Relaxed surfaces of AuAlGa (F-43m)

Miller indices refer to the conventional cell with roughly a = 6.0 Å. A slab's termination, or an adsorbate's site, needn't be the most stable one. Unless it was free, the lattice is the bulk crystal's, which may come from another functional.

A (111) slab (4 Al, 4 Au and 4 Ga atoms), relaxed in r2SCAN with the first 6 atoms held:
12
Lattice="4.2636 0 0 -2.1318 3.6924 0 0 0 26.4043" pbc="T T F"
Al 0 0 10.591
Au 0 2.462 11.462
Ga 2.132 1.231 12.332
Al 0 2.462 14.072
Au 2.132 1.231 14.943
Ga 0 0 15.813
Al 2.132 1.231 7.306
Au 0 0 7.965
Ga 0 2.462 8.824
Al 2.132 1.231 17.589
Au 0 0 18.412
Ga 0 2.462 19.177

A (331) slab (10 Al, 10 Au and 10 Ga atoms), relaxed in r2SCAN with the first 12 atoms held:
30
Lattice="4.2636 0 0 2.1318 9.2923 0 0 0 27.3614" pbc="T T F"
Al 2.132 2.445 11.26
Au 4.264 0.978 11.606
Ga 4.264 8.803 11.952
Al 4.264 5.869 12.643
Au 2.132 4.402 12.989
Ga 4.264 2.934 13.335
Al 0 0 14.027
Au 4.264 7.825 14.372
Ga 2.132 6.358 14.718
Al 2.132 3.423 15.41
Au 4.264 1.956 15.756
Ga 2.132 0.489 16.101
Al 2.125 1.126 7.56
Ga 4.256 7.487 7.626
Au 2.124 9.012 7.614
Al 4.258 4.894 8.438
Au 2.129 3.434 8.751
Ga 4.261 1.978 9.122
Al 2.125 8.209 10.002
Au 4.258 6.804 10.283
Ga 2.128 5.319 10.523
Al 4.271 6.876 16.823
Au 2.142 5.412 17.08
Ga 4.277 3.992 17.391
Al 4.277 0.898 18.226
Au 4.278 8.743 18.574
Ga 2.148 7.283 19.059
Al 2.151 4.576 19.567
Au 4.284 3.099 19.777
Ga 2.152 1.659 19.968

A (110) slab (7 Al, 7 Au and 7 Ga atoms), relaxed in r2SCAN:
21
Lattice="4.2636 0 0 0 6.0297 0 0 0 27.0109" pbc="T T F"
Ga 2.132 4.423 6.97
Au 0 5.991 7.132
Al 2.132 1.48 7.163
Ga 0 1.534 9.215
Al 0 4.514 9.239
Au 2.132 3.027 9.283
Au 0 0.03 11.365
Al 2.132 1.517 11.403
Ga 2.132 4.565 11.367
Ga 0 1.536 13.505
Au 2.132 3.056 13.505
Al 0 4.557 13.505
Au 0 0.03 15.645
Al 2.132 1.517 15.608
Ga 2.132 4.565 15.643
Au 2.132 3.027 17.728
Ga 0 1.534 17.796
Al 0 4.514 17.771
Al 2.132 1.48 19.848
Au 0 5.991 19.879
Ga 2.132 4.423 20.041

A (100) slab (10 Al, 10 Au and 10 Ga atoms), relaxed in r2SCAN:
30
Lattice="6.0297 0 0 0 6.0297 0 0 0 29.2942" pbc="T T F"
Au 0 0 7.601
Ga 4.341 1.707 8.424
Ga 1.688 4.322 8.424
Al 1.613 1.636 8.648
Al 4.417 4.394 8.648
Au 3.015 0 10.094
Au 0 3.015 10.158
Ga 1.516 1.496 11.619
Al 4.506 1.503 11.582
Al 1.524 4.527 11.582
Ga 4.514 4.533 11.619
Au 0 0 13.134
Au 3.015 3.015 13.128
Al 1.515 1.507 14.647
Ga 4.515 1.507 14.647
Ga 1.515 4.522 14.647
Al 4.515 4.522 14.647
Au 3.015 0 16.167
Au 0 3.015 16.161
Ga 1.516 1.518 17.676
Al 4.506 1.512 17.712
Al 1.524 4.517 17.712
Ga 4.514 4.511 17.676
Au 0 0 19.136
Au 3.015 3.015 19.201
Al 1.613 1.379 20.646
Al 4.417 4.651 20.646
Ga 4.341 1.308 20.87
Ga 1.688 4.722 20.87
Au 0 3.015 21.694
